Relaxed crystal structures

BeO (Pbam), relaxed in r2SCAN+rVV10:
{"group": "Pbam", "cell": {"a": 9.316, "b": 4.429, "c": 2.688}, "sites": [["Be", "4g", 0.0874, 0.1727, 0], ["Be", "4h", 0.1656, 0.6699, 0.5], ["O", "4g", 0.0877, 0.7947, 0], ["O", "4h", 0.1658, 0.2966, 0.5]]}

BaBe3O4 (P-62c), relaxed in r2SCAN+rVV10:
{"group": "P-62c", "cell": {"a": 4.64, "c": 9.195}, "sites": [["Ba", "2d", "2/3", "1/3", 0.25], ["Be", "2a", 0, 0, 0], ["Be", "4f", "1/3", "2/3", 0.071], ["O", "2c", "1/3", "2/3", 0.25], ["O", "6g", 0.3332, 0, 0]]}

Ba2Be3O5 (P321), relaxed in r2SCAN+rVV10:
{"group": "P321", "cell": {"a": 4.62, "c": 7.348}, "sites": [["Ba", "2d", "2/3", "1/3", 0.3153], ["Be", "1a", 0, 0, 0], ["Be", "2d", "1/3", "2/3", 0.0888], ["O", "2d", "1/3", "2/3", 0.3109], ["O", "3e", 0.3335, 0, 0]]}

BaBe2O3 (R3), relaxed in r2SCAN+rVV10:
{"group": "R3", "cell": {"a": 4.613, "c": 35.736}, "sites": [["Ba", "3a", 0, 0, 0.6667], ["Ba", "3a", 0, 0, 0.4627], ["Ba", "3a", 0, 0, 0.2039], ["Be", "3a", 0, 0, 0.3794], ["Be", "3a", 0, 0, 0.287], ["Be", "3a", 0, 0, 0.0642], ["Be", "3a", 0, 0, 0.9351], ["Be", "3a", 0, 0, 0.7493], ["Be", "3a", 0, 0, 0.5838], ["O", "3a", 0, 0, 0.3329], ["O", "3a", 0, 0, 0.7947], ["O", "3a", 0, 0, 0.5387], ["O", "9b", 0.3328, -0.0019, 0.0641], ["O", "9b", 0.3322, -0.0034, 0.935]]}

RaBe2O3 (R3), relaxed in r2SCAN+rVV10:
{"group": "R3", "cell": {"a": 4.656, "c": 36.829}, "sites": [["Ra", "3a", 0, 0, 0.6667], ["Ra", "3a", 0, 0, 0.4624], ["Ra", "3a", 0, 0, 0.2047], ["Be", "3a", 0, 0, 0.3793], ["Be", "3a", 0, 0, 0.2874], ["Be", "3a", 0, 0, 0.0636], ["Be", "3a", 0, 0, 0.9358], ["Be", "3a", 0, 0, 0.748], ["Be", "3a", 0, 0, 0.5852], ["O", "3a", 0, 0, 0.3329], ["O", "3a", 0, 0, 0.7919], ["O", "3a", 0, 0, 0.5414], ["O", "9b", 0.3307, -0.0037, 0.0636], ["O", "9b", 0.3302, -0.005, 0.9357]]}

RaBe3O4 (P1), relaxed in r2SCAN+rVV10:
{"group": "P1", "cell": {"a": 4.644, "b": 4.646, "c": 9.982, "alpha": 84.83, "beta": 97.96, "gamma": 120}, "sites": [["Ra", "1a", 0.801, 0.347, 0.36], ["Ra", "1a", 0.2149, 0.9971, 0.6362], ["Be", "1a", 0.7263, 0.3392, 0.0634], ["Be", "1a", 0.0375, 1.0175, 0.079], ["Be", "1a", 0.401, 0.6659, 0.1716], ["Be", "1a", 0.3212, -0.0226, 0.9298], ["Be", "1a", 0.6378, 0.6718, 0.9143], ["Be", "1a", 0.9582, 0.3374, 0.8213], ["O", "1a", 0.3792, 0.9968, 0.0976], ["O", "1a", 0.7051, 0.6631, 0.0964], ["O", "1a", 0.047, 0.3282, 0.1303], ["O", "1a", 0.4729, 0.6919, 0.3372], ["O", "1a", 0.6513, 0.3351, 0.8939], ["O", "1a", 0.9867, 0.0091, 0.8929], ["O", "1a", 0.3099, 0.6804, 0.8605], ["O", "1a", 0.8789, 0.3207, 0.6554]]}

KLaBe3O5 (P321), relaxed in r2SCAN+rVV10:
{"group": "P321", "cell": {"a": 4.55, "c": 14.628}, "sites": [["K", "2d", "2/3", "1/3", 0.4289], ["La", "2d", "1/3", "2/3", 0.0962], ["Be", "2c", 0, 0, 0.2422], ["Be", "2d", "2/3", "1/3", 0.2071], ["Be", "2d", "1/3", "2/3", 0.2912], ["O", "2d", "2/3", "1/3", 0.0691], ["O", "2d", "1/3", "2/3", 0.3904], ["O", "6g", 0.3307, -0.0059, 0.2274]]}

KLaBe3O5 (P3), relaxed in r2SCAN+rVV10:
{"group": "P3", "cell": {"a": 4.56, "c": 6.828}, "sites": [["K", "1c", "2/3", "1/3", 0.331], ["La", "1b", "1/3", "2/3", 0.6924], ["Be", "1a", 0, 0, 0.0223], ["Be", "1c", "2/3", "1/3", 0.9342], ["Be", "1b", "1/3", "2/3", 0.1233], ["O", "1c", "2/3", "1/3", 0.6974], ["O", "1b", "1/3", "2/3", 0.3617], ["O", "3d", 0.3299, -0.0095, 0.0118]]}

BaBe2O3 (R-3m), relaxed in r2SCAN+rVV10:
{"group": "R-3m", "cell": {"a": 5.354, "c": 9.307}, "sites": [["Ba", "3a", 0, 0, 0], ["Be", "6c", 0, 0, 0.3433], ["O", "9e", 0.5, 0, 0]]}

BaBe2O3 (Fddd), relaxed in r2SCAN+rVV10:
{"group": "Fddd", "origin": 2, "cell": {"a": 5.301, "b": 9.299, "c": 12.789}, "sites": [["Ba", "8a", 0.125, 0.125, 0.125], ["Be", "16f", 0.125, 0.4584, 0.125], ["O", "8b", 0.125, 0.125, 0.625], ["O", "16g", 0.125, 0.125, 0.3493]]}
